Relaxed point defects in Zr6Nb2O17 (C2)

Each is one defect in a periodic cell, named by the atoms that it adds and removes. Nearby atoms may have rearranged, and its site needn't be the most stable one. Unless it was free, the lattice is the bulk crystal's, which may come from another functional.

One Zr vacancy (Nb16O136Zr47, charge -4), loosely relaxed in r2SCAN:
199
Lattice="0 10.4991 0 -1.0421 5.2495 9.9058 20.24 2.6248 4.9871" pbc="T T T"
Zr 0.077 0.068 0.103
Zr 0.109 5.3 0.115
O 1.305 1.689 1.153
O 1.352 6.974 1.196
O 3.821 4.804 1.433
O 3.698 9.913 1.444
O 1.278 4.299 1.624
O 1.235 9.547 1.623
O 6.387 4.773 1.734
O 3.758 7.428 1.948
O 6.461 9.895 1.888
O 3.573 2.332 2.027
O 6.327 7.307 2.192
O 6.364 2.186 2.338
Zr -0.151 2.671 2.409
Zr -0.167 7.932 2.41
O 8.808 2.197 2.563
O 8.769 7.463 2.582
Zr 2.419 5.865 2.705
Zr 2.461 11.145 2.653
O 11.341 2.332 2.922
O 11.322 7.582 2.906
Zr 4.972 8.927 2.945
Zr 4.972 3.6 2.952
Nb 7.453 5.964 3.244
Nb 7.392 11.235 3.17
O 0.584 6.225 3.531
O 0.612 11.472 3.52
Zr 9.917 3.772 3.637
Zr 9.917 9.044 3.664
O 3.097 4.252 3.903
O 5.471 5.504 3.889
O 3.081 9.481 3.887
O 5.424 10.766 3.924
Zr 12.406 6.026 4.001
Zr 12.423 11.278 4.004
O 7.769 4.188 4.114
O 0.63 3.571 4.172
O 0.613 8.821 4.178
O 7.826 9.473 4.18
Zr 14.992 3.859 4.324
Zr 15.002 9.106 4.329
O 10.154 5.671 4.434
O 10.199 10.938 4.43
O 2.984 6.911 4.455
O 2.981 12.15 4.481
Nb 17.565 6.173 4.558
Nb 17.554 11.423 4.553
O 5.375 2.868 4.818
O 5.425 8.113 4.758
O 12.139 4.109 4.891
O 12.152 9.355 4.888
O 7.678 6.68 5.008
O 7.634 11.931 4.993
Zr -0.428 5.322 5.07
O 14.287 5.673 5.1
Zr -0.42 10.578 5.051
O 14.298 10.924 5.103
Nb 2.189 3.267 5.346
Nb 2.183 8.535 5.347
O 9.603 3.062 5.502
O 16.705 4.484 5.479
O 9.643 8.305 5.52
O 16.712 9.726 5.476
Zr 4.714 6.294 5.595
Zr 4.709 11.557 5.635
O 11.978 6.863 5.825
O 11.982 12.12 5.83
Zr 7.259 3.313 5.898
O 19.068 6.249 5.864
Zr 7.275 8.582 5.907
O 19.053 11.497 5.856
O 14.258 8.31 6.05
O 16.621 7.054 6.084
O 0.826 12.225 6.149
O 16.615 12.305 6.08
O 14.257 13.564 6.051
O 0.828 6.973 6.151
Zr 9.724 6.399 6.279
Zr 9.749 11.657 6.251
O 19.088 3.652 6.375
O 3.281 4.812 6.386
O 19.109 8.898 6.373
O 3.276 10.068 6.37
O 0.777 4.297 6.565
O 5.873 4.739 6.606
O 0.784 9.558 6.567
Nb 12.232 8.654 6.661
O 5.88 10.003 6.714
Nb 12.237 13.915 6.665
Zr 14.723 6.45 6.917
O 3.234 7.494 6.876
Zr 14.72 11.701 6.921
O 3.235 12.749 6.902
O 8.329 4.953 7.042
O 8.36 10.206 7.024
O 5.82 7.356 7.087
O 5.82 12.619 7.173
O 10.915 4.843 7.319
Zr 17.287 8.788 7.271
O 10.915 10.091 7.321
Zr 17.281 14.04 7.272
Zr -0.678 7.931 7.378
Zr -0.683 13.183 7.375
O 8.246 7.488 7.53
O 8.255 12.699 7.53
O 13.357 4.862 7.703
Zr 1.906 5.887 7.686
O 13.354 10.116 7.693
Zr 1.916 11.146 7.673
O 10.819 7.574 7.863
O 10.807 12.842 7.85
O 15.901 5.093 8.048
Zr 4.472 8.866 8.005
O 15.899 10.341 8.042
Zr 4.485 14.219 7.997
O 13.296 7.521 8.185
Nb 6.95 11.215 8.225
O 13.293 12.776 8.189
Nb 6.827 5.969 8.284
O 18.352 4.838 8.526
O 0.026 6.199 8.45
O 15.854 7.649 8.477
O 18.343 10.091 8.521
O 0.076 11.483 8.489
O 15.855 12.894 8.48
O 18.346 7.417 8.606
Zr 9.421 9.018 8.602
O 18.348 12.667 8.602
Zr 9.398 14.29 8.593
O 5.033 5.548 8.766
O 2.621 9.542 8.836
O 4.987 10.815 8.846
O 2.57 14.717 8.799
Zr 11.904 11.283 8.95
Zr 11.912 6.018 8.956
O 0.099 8.832 9.116
O 7.341 9.478 9.133
O 0.096 14.093 9.124
O 7.271 14.669 9.089
O 2.356 6.998 9.33
Zr 14.469 9.112 9.284
Zr 14.481 14.353 9.294
O 9.713 5.668 9.381
O 9.688 10.937 9.374
O 2.49 12.172 9.416
Nb 17.044 6.175 9.514
Nb 17.047 11.424 9.517
O 5.05 8.225 9.707
O 11.7 9.364 9.821
O 4.904 13.381 9.785
O 11.678 14.597 9.844
O 13.805 5.677 10.048
O 7.313 6.696 9.997
O 13.795 10.942 10.046
O 7.183 11.946 9.981
Nb 1.702 8.448 10.288
Nb 1.659 13.787 10.321
O 16.193 9.73 10.427
O 16.208 14.971 10.428
O 9.29 8.336 10.491
O 9.142 13.569 10.463
Zr 4.175 11.529 10.569
O 18.562 6.257 10.816
O 11.524 6.843 10.802
O 18.561 11.51 10.814
O 11.479 12.111 10.786
Zr 6.68 8.528 10.868
Zr 6.74 13.849 10.89
O 16.106 7.045 11.038
O 13.754 8.322 11.017
O 16.108 12.296 11.043
O 13.756 13.566 11.025
Zr 9.258 6.411 11.207
Zr 9.232 11.659 11.202
O 18.574 8.907 11.314
O 18.594 14.15 11.329
Nb 11.693 8.661 11.599
Nb 11.712 13.91 11.623
Zr 14.184 6.457 11.873
Zr 14.192 11.697 11.874
O 7.828 10.193 11.969
O 7.855 15.451 11.974
Zr 16.757 8.787 12.217
Zr 16.768 14.035 12.222
O 10.388 10.105 12.284
O 10.402 15.344 12.282
O 12.819 10.111 12.649
O 12.834 15.362 12.66
O 15.369 10.339 12.996
O 15.372 15.59 12.992
O 12.764 7.535 13.144
O 12.763 12.774 13.146
O 15.322 7.646 13.426
O 15.332 12.892 13.43
O 17.808 7.41 13.545
O 17.816 10.085 13.473
O 17.822 15.338 13.469
O 17.826 12.663 13.558

One Nb vacancy (Nb15O136Zr48, charge -5), loosely relaxed in r2SCAN:
199
Lattice="0 10.4991 0 -1.0421 5.2495 9.9058 20.24 2.6248 4.9871" pbc="T T T"
Zr 0.081 5.299 0.134
Zr 0.086 10.549 0.138
O 1.365 1.686 1.219
O 1.357 6.951 1.209
O 3.81 4.775 1.41
O 3.747 10.029 1.389
O 1.309 4.278 1.628
O 1.285 9.523 1.633
O 6.287 9.945 1.592
O 6.395 4.825 1.696
O 3.776 7.481 1.942
O 3.727 2.237 1.956
O 6.284 2.248 2.124
O 6.343 7.356 2.191
O 8.882 2.358 2.442
Zr -0.151 2.643 2.425
Zr -0.174 7.911 2.428
O 8.779 7.423 2.517
Zr 2.445 5.868 2.718
Zr 2.487 11.104 2.757
O 11.364 2.324 2.921
O 11.293 7.621 2.904
Zr 5.061 3.623 2.978
Zr 5.061 8.98 2.99
Nb 7.479 5.983 3.225
O 0.598 6.197 3.537
O 0.603 11.433 3.543
Zr 9.898 3.726 3.58
Zr 9.743 9.131 3.563
O 2.961 9.314 3.806
O 4.934 10.827 3.757
O 3.095 4.204 3.868
O 5.452 5.531 3.87
Zr 12.384 6.051 3.983
O 7.676 9.295 4.015
Zr 12.426 11.286 4.007
O 7.727 4.183 4.061
O 0.612 3.567 4.182
O 0.538 8.79 4.211
Zr 14.96 3.886 4.339
O 10.159 5.675 4.391
Zr 14.961 9.127 4.358
O 10.241 10.923 4.421
O 2.969 6.837 4.491
O 2.903 12.17 4.511
Nb 17.543 6.167 4.589
Nb 17.54 11.419 4.584
O 5.391 2.871 4.826
O 5.357 8.125 4.808
O 12.229 4.149 4.896
O 12.318 9.388 4.922
O 7.654 6.663 5
Zr -0.45 5.31 5.074
O 14.327 5.719 5.104
Zr -0.453 10.559 5.069
O 14.368 10.977 5.099
Nb 2.15 8.488 5.335
O 7.715 11.907 5.326
Nb 2.17 3.282 5.353
O 9.657 3.106 5.498
O 16.724 4.479 5.495
O 9.609 8.336 5.469
O 16.731 9.725 5.496
Zr 4.731 6.296 5.602
Zr 4.727 11.559 5.568
Zr 7.32 3.219 5.849
O 11.985 6.899 5.799
Zr 7.302 8.656 5.784
O 12.034 12.149 5.82
O 19.099 6.232 5.878
O 19.086 11.488 5.876
O 16.659 7.038 6.131
O 14.326 8.328 6.115
O 16.655 12.298 6.129
O 14.305 13.595 6.092
Zr 9.748 6.426 6.212
O 0.817 6.952 6.165
Zr 9.666 11.663 6.199
O 0.81 12.22 6.173
O 3.252 10.032 6.324
O 19.105 3.636 6.394
O 3.278 4.793 6.381
O 19.104 8.883 6.397
O 0.772 4.299 6.582
O 0.762 9.54 6.578
O 5.866 4.785 6.671
Nb 12.247 8.682 6.671
O 5.86 10.037 6.651
Nb 12.231 13.924 6.659
Zr 14.715 6.453 6.944
O 3.225 7.473 6.896
Zr 14.712 11.723 6.939
O 3.245 12.723 6.894
O 8.361 4.959 7.007
O 5.817 7.362 7.126
O 8.358 10.178 7.064
O 5.818 12.639 7.202
O 10.923 4.862 7.311
Zr 17.263 8.787 7.3
O 10.919 10.09 7.303
Zr 17.271 14.038 7.3
Zr -0.707 7.913 7.38
Zr -0.706 13.162 7.385
O 8.257 7.452 7.49
O 13.352 4.896 7.705
Zr 1.912 5.879 7.687
O 13.357 10.16 7.693
Zr 1.905 11.126 7.654
O 8.286 12.728 7.653
O 10.813 7.576 7.834
O 10.813 12.842 7.837
Zr 4.5 8.901 7.919
Zr 4.509 14.184 7.941
O 15.902 5.089 8.065
O 15.89 10.341 8.064
Nb 6.948 5.984 8.166
O 13.281 7.547 8.196
Nb 6.957 11.243 8.196
O 13.284 12.807 8.2
O 18.356 4.837 8.537
O 0.072 6.202 8.501
O 15.84 7.647 8.519
O 18.338 10.086 8.535
O 0.068 11.442 8.497
O 15.84 12.9 8.51
O 18.327 7.419 8.635
Zr 9.404 9 8.562
O 18.321 12.666 8.634
Zr 9.42 14.297 8.575
O 2.575 9.459 8.797
O 4.925 10.767 8.826
O 2.568 14.698 8.802
O 4.937 5.542 8.852
Zr 11.89 11.3 8.944
Zr 11.89 6.037 8.964
O 0.107 8.798 9.138
O 7.261 9.461 9.106
O 0.102 14.057 9.136
O 7.239 14.71 9.064
Zr 14.428 9.135 9.305
Zr 14.439 14.371 9.309
O 9.709 5.674 9.407
O 2.473 6.896 9.434
O 9.733 10.884 9.394
O 2.446 12.134 9.419
Nb 17.02 6.167 9.541
Nb 17.011 11.415 9.544
O 4.904 8.102 9.675
O 4.855 13.331 9.716
O 11.839 9.373 9.825
O 11.752 14.616 9.846
O 7.197 6.734 9.907
O 13.846 5.714 10.045
O 13.85 10.986 10.042
O 7.143 11.961 9.951
Nb 1.674 8.496 10.292
Nb 1.659 13.762 10.306
O 9.348 8.301 10.398
O 16.209 9.723 10.447
O 9.245 13.501 10.387
O 16.213 14.97 10.447
Zr 4.202 11.566 10.555
Zr 4.261 6.309 10.674
O 18.57 6.243 10.828
O 11.592 6.852 10.817
O 18.543 11.492 10.841
O 11.534 12.107 10.811
Zr 6.723 8.552 10.916
Zr 6.729 13.908 10.894
O 16.137 7.035 11.085
O 13.821 8.346 11.073
O 16.118 12.296 11.081
O 13.786 13.591 11.064
Zr 9.258 11.658 11.196
Zr 9.182 6.398 11.265
O 18.58 8.888 11.353
O 18.575 14.137 11.356
Nb 11.715 8.658 11.595
Nb 11.693 13.928 11.636
O 7.936 15.326 11.758
Zr 14.179 6.462 11.89
O 7.834 10.217 11.934
Zr 14.168 11.717 11.89
Zr 16.741 8.782 12.249
O 10.394 10.084 12.264
Zr 16.74 14.032 12.251
O 10.416 15.363 12.284
O 12.821 10.147 12.65
O 12.838 15.388 12.658
O 15.369 10.346 13.016
O 15.372 15.592 13.016
O 12.77 7.566 13.161
O 12.743 12.809 13.164
O 15.326 7.646 13.468
O 17.818 10.086 13.489
O 15.314 12.893 13.471
O 17.818 15.335 13.492
O 17.817 7.412 13.585
O 17.812 12.662 13.589

One Nb vacancy (Nb15O136Zr48, charge -4, atomic moments summing to 0.8 μB), loosely relaxed in r2SCAN:
199
Lattice="0 10.4991 0 -1.0421 5.2495 9.9058 20.24 2.6248 4.9871" pbc="T T T"
Zr 0.083 5.303 0.136
Zr 0.087 10.555 0.134
O 1.366 1.692 1.216
O 1.36 6.957 1.208
O 3.811 4.778 1.41
O 3.746 10.035 1.389
O 1.31 4.282 1.63
O 1.284 9.528 1.633
O 6.282 9.945 1.586
O 6.39 4.827 1.691
O 3.779 7.486 1.939
O 3.73 2.24 1.956
O 6.282 2.249 2.111
O 6.339 7.362 2.186
O 8.874 2.359 2.422
Zr -0.15 2.649 2.424
Zr -0.173 7.915 2.428
O 8.772 7.431 2.53
Zr 2.445 5.869 2.717
Zr 2.479 11.111 2.752
O 11.354 2.32 2.923
O 11.289 7.617 2.912
Zr 5.063 3.622 2.983
Zr 5.052 8.989 2.99
Nb 7.469 5.991 3.224
Zr 9.886 3.73 3.543
O 0.601 6.204 3.535
O 0.602 11.44 3.542
Zr 9.747 9.139 3.574
O 2.96 9.323 3.808
O 4.938 10.834 3.767
O 3.106 4.206 3.873
O 5.444 5.535 3.866
Zr 12.38 6.036 3.989
O 7.677 9.339 4.041
Zr 12.427 11.281 4.019
O 7.702 4.19 4.062
O 0.614 3.578 4.181
O 0.535 8.797 4.211
Zr 14.976 3.874 4.337
O 10.135 5.655 4.4
Zr 14.963 9.122 4.361
O 2.967 6.845 4.489
O 10.277 10.905 4.46
O 2.894 12.182 4.506
Nb 17.548 6.164 4.586
Nb 17.545 11.416 4.583
O 5.44 2.845 4.821
O 5.356 8.128 4.803
O 12.162 4.13 4.915
O 12.324 9.375 4.934
O 7.641 6.664 4.998
Zr -0.45 5.321 5.071
O 14.299 5.692 5.115
Zr -0.454 10.568 5.068
O 14.358 10.97 5.107
O 7.933 11.987 5.144
Nb 2.138 8.494 5.333
Nb 2.159 3.296 5.354
O 9.528 3.039 5.452
O 16.72 4.479 5.498
O 9.602 8.333 5.473
O 16.725 9.724 5.499
Zr 4.717 6.307 5.593
Zr 4.67 11.556 5.574
O 11.972 6.889 5.799
Zr 7.297 8.638 5.788
O 12.017 12.15 5.835
Zr 7.3 3.324 5.894
O 19.099 6.237 5.877
O 19.086 11.493 5.874
O 16.657 7.034 6.127
O 14.327 8.312 6.116
O 16.653 12.298 6.124
O 14.298 13.588 6.087
Zr 9.754 6.432 6.213
O 0.817 6.959 6.164
O 0.811 12.231 6.176
O 3.244 10.035 6.33
Zr 9.771 11.639 6.271
O 19.107 3.642 6.392
O 3.28 4.799 6.382
O 19.106 8.889 6.396
O 0.771 4.309 6.584
O 0.757 9.547 6.58
O 5.868 10.054 6.623
O 5.865 4.783 6.664
Nb 12.267 8.665 6.679
Nb 12.261 13.931 6.68
Zr 14.729 6.44 6.944
O 3.225 7.479 6.894
Zr 14.724 11.714 6.944
O 3.249 12.727 6.897
O 8.358 4.954 6.995
O 8.351 10.215 7.018
O 5.815 7.361 7.123
O 5.857 12.622 7.143
O 10.919 4.85 7.306
Zr 17.268 8.786 7.3
O 10.938 10.076 7.325
Zr 17.278 14.036 7.3
Zr -0.706 7.92 7.383
Zr -0.709 13.17 7.386
O 8.26 7.452 7.495
O 8.283 12.72 7.607
O 13.36 4.882 7.725
Zr 1.91 5.885 7.688
O 13.371 10.144 7.704
Zr 1.89 11.129 7.661
O 10.82 7.573 7.841
O 10.825 12.854 7.84
Zr 4.498 8.907 7.909
Zr 4.503 14.182 7.942
O 15.91 5.086 8.071
O 15.898 10.339 8.069
Nb 6.944 5.994 8.178
O 13.292 7.527 8.2
Nb 6.957 11.24 8.223
O 13.299 12.792 8.213
O 18.362 4.832 8.543
O 0.074 6.21 8.501
O 15.847 7.643 8.517
O 18.344 10.081 8.541
O 0.064 11.451 8.5
O 15.851 12.896 8.507
O 18.334 7.415 8.629
Zr 9.408 8.998 8.564
O 18.328 12.661 8.629
Zr 9.422 14.298 8.591
O 4.943 5.542 8.844
O 2.587 9.467 8.8
O 4.943 10.777 8.817
O 2.58 14.702 8.804
Zr 11.892 6.029 8.971
Zr 11.911 11.291 8.968
O 0.115 8.807 9.137
O 7.267 9.453 9.082
O 0.108 14.064 9.134
O 7.238 14.705 9.053
Zr 14.445 9.123 9.311
Zr 14.463 14.359 9.324
O 9.686 5.68 9.392
O 2.477 6.902 9.433
O 9.715 10.896 9.375
O 2.451 12.141 9.418
Nb 17.029 6.167 9.539
Nb 17.019 11.415 9.545
O 4.909 8.104 9.662
O 4.876 13.322 9.697
O 11.815 9.37 9.832
O 7.193 6.731 9.91
O 11.699 14.61 9.853
O 7.156 11.96 9.962
O 13.828 5.693 10.059
O 13.838 10.969 10.058
Nb 1.674 8.502 10.294
Nb 1.655 13.768 10.308
O 9.344 8.304 10.393
O 9.215 13.504 10.394
O 16.208 9.72 10.45
O 16.212 14.968 10.453
Zr 4.194 11.567 10.556
Zr 4.255 6.311 10.666
O 18.571 6.251 10.828
O 11.573 6.844 10.816
O 18.54 11.499 10.844
O 11.513 12.105 10.814
Zr 6.709 8.556 10.905
Zr 6.731 13.916 10.9
O 16.13 7.032 11.078
O 13.806 8.334 11.07
O 16.106 12.298 11.075
O 13.763 13.581 11.06
Zr 9.253 11.66 11.196
Zr 9.183 6.397 11.26
O 18.581 8.896 11.353
O 18.576 14.145 11.357
Nb 11.713 8.649 11.601
Nb 11.688 13.925 11.647
O 7.933 15.334 11.768
Zr 14.18 6.453 11.893
O 7.828 10.215 11.93
Zr 14.169 11.712 11.899
Zr 16.746 8.778 12.248
O 10.386 10.081 12.265
Zr 16.744 14.028 12.254
O 10.409 15.364 12.294
O 12.815 10.132 12.662
O 12.833 15.378 12.665
O 15.368 10.341 13.017
O 15.37 15.585 13.018
O 12.769 7.556 13.164
O 12.742 12.794 13.17
O 15.331 7.64 13.465
O 17.82 10.08 13.494
O 15.315 12.89 13.471
O 17.819 15.33 13.498
O 17.824 7.405 13.577
O 17.818 12.657 13.584

One interstitial O atom (Nb16O137Zr48, charge -2), loosely relaxed in r2SCAN:
201
Lattice="0 10.4991 0 -1.0421 5.2495 9.9058 20.24 2.6248 4.9871" pbc="T T T"
O 1.384 2.006 1.305
O 1.38 7.255 1.308
O 1.359 4.581 1.5
O 3.884 4.922 1.466
O 1.344 9.829 1.498
O 3.871 10.173 1.463
O 6.47 4.888 1.769
O 6.46 10.13 1.775
O 3.833 2.37 1.964
O 3.83 7.621 1.957
O 6.411 2.189 2.288
O 6.415 7.442 2.296
O 8.849 2.222 2.619
O 8.856 7.455 2.623
Zr 2.463 6.051 2.694
Zr 2.445 11.303 2.695
O 11.441 2.341 2.919
O 11.462 7.605 2.954
Zr 5.057 9.024 3.046
Zr 5.07 3.777 3.056
Nb 7.565 5.973 3.349
Nb 7.562 11.241 3.334
O 0.639 6.302 3.549
O 0.622 11.549 3.553
Zr 9.989 3.779 3.661
Zr 9.953 9.024 3.687
O 3.123 4.348 3.876
O 5.455 5.648 3.904
O 3.119 9.6 3.871
O 5.468 10.892 3.911
Zr 12.534 11.212 3.965
O 0.669 3.653 4.12
O 7.572 4.117 4.058
Zr 12.672 6.113 4.112
O 0.656 8.904 4.122
O 7.637 9.399 4.081
Zr 15.119 3.673 4.331
O 9.602 5.678 4.343
O 9.734 10.974 4.333
Nb 17.652 5.981 4.529
O 2.995 7.025 4.489
Nb 17.622 11.286 4.543
O 2.983 12.267 4.491
Zr 15.146 8.915 4.568
O 5.341 2.988 4.893
O 11.945 4.212 4.925
Zr -0.513 5.383 4.913
O 5.353 8.255 4.885
O 11.777 9.471 4.924
Zr -0.506 10.644 4.952
O 14.402 5.464 5.141
O 7.511 11.95 5.131
O 7.462 6.696 5.157
O 14.274 10.721 5.154
Nb 2.177 3.439 5.375
O 16.808 4.305 5.431
O 13.591 7.773 5.391
Nb 2.175 8.686 5.37
O 16.909 9.67 5.449
O 9.509 3.083 5.504
O 9.457 8.327 5.541
Zr 4.716 6.41 5.629
Zr 4.699 11.648 5.625
O 11.56 6.768 5.728
O 11.832 12.112 5.689
O 19.181 6.253 5.775
O 19.09 11.552 5.826
Zr 7.226 3.371 5.946
O 14.151 13.402 5.944
Zr 7.225 8.637 5.955
O 16.566 12.214 6.033
O 16.754 6.82 6.051
O 0.847 7.232 6.235
Zr 9.682 11.658 6.243
O 0.83 12.472 6.231
Zr 9.584 6.377 6.26
O 19.161 3.676 6.414
O 3.306 4.932 6.411
O 19.158 8.917 6.401
O 3.296 10.179 6.409
O 0.799 4.551 6.458
O 0.793 9.799 6.468
Nb 12.053 8.543 6.612
Nb 12.171 13.879 6.639
O 5.845 4.837 6.744
O 15.249 8.535 6.736
O 5.848 10.095 6.741
Zr 14.822 6.475 6.875
O 3.255 7.63 6.897
Zr 14.725 11.594 6.936
O 3.246 12.875 6.901
O 8.298 4.916 7.075
O 8.318 10.208 7.055
O 5.789 7.44 7.228
O 5.798 12.686 7.219
Zr 17.323 13.868 7.225
Zr 17.305 8.594 7.274
O 10.848 10.086 7.349
O 10.857 4.82 7.363
Zr -0.736 8.013 7.436
Zr -0.753 13.265 7.447
Zr 19.974 5.378 7.486
Zr 19.972 10.605 7.482
O 13.327 4.779 7.65
Zr 1.923 6.056 7.647
O 8.213 7.454 7.597
O 13.297 10 7.617
O 8.244 12.711 7.573
Zr 1.911 11.304 7.657
O 10.805 12.813 7.834
O 10.759 7.569 7.88
O 15.951 4.935 7.951
Zr 4.452 9.004 8.018
Zr 4.448 14.248 8.015
O 13.266 7.438 8.055
O 16.013 10.327 8.075
O 13.291 12.676 8.131
Nb 6.902 6.002 8.27
Nb 6.916 11.268 8.253
O 18.487 7.066 8.368
O 18.441 12.346 8.399
O 0.119 6.308 8.508
O 0.102 11.562 8.507
O 15.904 12.801 8.493
Zr 9.373 9.044 8.648
O 15.996 7.397 8.664
O 18.402 9.758 8.706
Zr 9.398 14.256 8.653
O 18.395 15 8.704
O 2.581 9.609 8.834
O 2.57 14.854 8.83
O 4.911 5.63 8.88
Zr 11.887 5.968 8.934
O 4.911 10.885 8.872
Zr 11.887 11.211 8.919
O 0.164 8.899 9.082
Zr 14.539 8.984 9.084
O 7.201 9.469 9.095
O 0.141 14.149 9.095
O 7.208 14.713 9.117
Zr 14.48 14.27 9.172
O 9.59 5.667 9.406
O 2.502 7.037 9.447
O 9.573 10.936 9.416
O 2.492 12.286 9.45
Nb 17.082 11.287 9.536
Nb 17.09 5.949 9.56
O 4.89 8.249 9.844
O 4.881 13.504 9.845
Zr -1.016 5.393 9.895
O 11.519 9.334 9.874
Zr -1.018 10.63 9.909
O 11.572 14.578 9.861
O 13.765 5.567 10.013
O 7.048 6.703 10.029
O 13.772 10.77 9.968
O 7.031 11.964 10.01
Nb 1.674 8.682 10.351
O 16.2 9.636 10.422
Nb 1.668 13.933 10.35
O 16.177 14.876 10.421
O 9.04 8.283 10.475
O 9.057 13.527 10.487
Zr 4.231 6.425 10.636
Zr 4.242 11.674 10.63
O 18.608 6.281 10.75
O 11.451 6.836 10.747
O 11.446 12.088 10.715
O 18.613 11.517 10.762
O 13.769 8.177 10.859
Zr 6.791 8.62 10.923
O 13.783 13.43 10.869
Zr 6.793 13.86 10.933
O 16.162 12.207 11.023
O 16.17 6.886 11.103
Zr 9.298 6.394 11.257
O 18.64 8.927 11.338
Zr 9.336 11.639 11.297
O 18.599 14.187 11.342
Nb 11.806 8.632 11.613
Nb 11.822 13.854 11.621
Zr 14.276 6.307 11.816
Zr 14.304 11.529 11.758
O 7.908 10.16 11.959
O 7.895 15.419 11.968
Zr 16.831 8.625 12.158
Zr 16.798 13.899 12.225
O 10.461 15.362 12.327
O 10.498 10.142 12.377
O 12.966 9.932 12.679
O 12.924 15.173 12.715
O 15.508 10.198 12.94
O 12.944 12.564 12.927
O 15.458 15.444 12.986
O 12.903 7.364 13.089
O 17.98 7.109 13.341
O 17.968 12.363 13.338
O 15.455 7.507 13.425
O 15.455 12.745 13.474
O 17.921 9.768 13.639
O 17.904 15.055 13.629
